Relaxed point defects in LiNa7 (Fm-3m)

Each is one defect in a periodic cell, named by the atoms that it adds and removes. Nearby atoms may have rearranged, and its site needn't be the most stable one. Unless it was free, the lattice is the bulk crystal's, which may come from another functional.

Cu in place of one Na atom (CuLi6Na41), relaxed in r2SCAN:
48
Lattice="10.4466 -5.2233 5.2233 0 10.4466 -10.4466 -15.6699 10.4466 5.2233" pbc="T T T"
Na 2.574 7.777 -5.277
Li -0.035 5.265 -5.168
Na -2.607 7.837 -5.221
Na 0.004 10.437 -5.233
Na -7.711 13.012 -5.178
Na -2.688 13.01 -5.199
Li -10.315 15.664 -5.212
Na 7.883 5.171 -2.671
Na 5.228 7.786 -2.661
Na -10.435 18.225 -2.655
Na 0.005 2.666 -2.558
Na 2.617 5.226 -2.61
Na 0.011 7.883 -2.551
Na -10.441 13.061 -2.61
Na -7.711 15.629 -2.561
Na -2.649 5.282 -2.549
Na -2.729 10.443 -2.457
Na -5.218 8.009 -2.438
Na -7.664 10.455 -2.435
Na -5.178 12.862 -2.41
Li 5.27 5.187 -0.051
Na -10.442 15.612 -0.059
Na 5.227 0.015 0.014
Li 0.047 0.056 0.041
Na -2.607 2.614 0.002
Na -7.708 7.99 -0.004
Na -2.771 8.012 0.007
Cu -5.216 10.45 0.002
Na -7.663 12.887 -0.003
Na -2.729 12.909 0.008
Na 2.66 2.676 0.058
Na 0.005 5.286 0.062
Na -5.257 8.038 2.413
Na -2.772 10.445 2.439
Na -5.218 12.891 2.443
Na -7.707 10.456 2.461
Na 2.617 0.003 2.614
Na -7.748 5.248 2.562
Na -2.725 5.27 2.565
Na -10.442 7.838 2.613
Na -10.448 13.016 2.554
Na -0.001 2.674 2.659
Li 5.188 -0.05 5.186
Na -5.219 5.226 5.225
Li -0.12 5.236 5.216
Na -7.748 7.89 5.203
Na -2.726 7.886 5.181
Na -2.688 5.204 7.888

Cu in place of one Li atom (CuLi5Na42), relaxed in r2SCAN:
48
Lattice="10.4466 -5.2233 5.2233 0 10.4466 -10.4466 -15.6699 10.4466 5.2233" pbc="T T T"
Na 2.514 7.867 -5.263
Li 0.006 5.226 -5.222
Na 5.114 5.235 -5.23
Na -2.535 7.869 -5.244
Li -5.22 10.465 -5.205
Na -0.027 10.484 -5.189
Na -7.796 13.1 -5.169
Li -10.442 15.714 -5.181
Na -13.158 18.422 -5.217
Na 10.417 2.812 -2.808
Na 7.907 5.233 -2.727
Na 5.213 7.81 -2.655
Na 5.226 2.615 -2.608
Na -2.506 5.186 -2.581
Na 2.547 5.205 -2.578
Na 0.006 7.885 -2.561
Na -7.83 10.449 -2.61
Na -2.64 10.501 -2.571
Na -10.457 13.105 -2.583
Na -7.723 15.677 -2.474
Na 0.04 2.422 -2.419
Na -5.218 13.228 -2.44
Cu 0.028 0.011 0.004
Na 5.342 -0.005 0.01
Na 2.542 2.491 0.008
Na 0.039 5.259 0.036
Na -2.607 7.837 0.001
Na -5.25 10.417 -0.032
Na -7.767 13.175 -0.004
Na 0.005 2.448 2.45
Na 2.508 -0.001 2.476
Na 5.229 -2.609 2.614
Na 5.243 2.571 2.584
Na -7.83 5.226 2.613
Na -2.574 5.174 2.574
Na -5.218 7.789 2.566
Na -7.759 10.471 2.582
Na -2.708 10.49 2.584
Na -10.427 7.866 2.656
Na -13.124 10.443 2.734
Na 7.951 -2.745 5.221
Li 5.228 -0.038 5.183
Na -2.609 2.614 5.226
Na 2.585 2.576 5.174
Na -5.185 5.192 5.192
Li 0.003 5.209 5.21
Na -2.675 7.806 5.246
Na -7.73 7.808 5.265
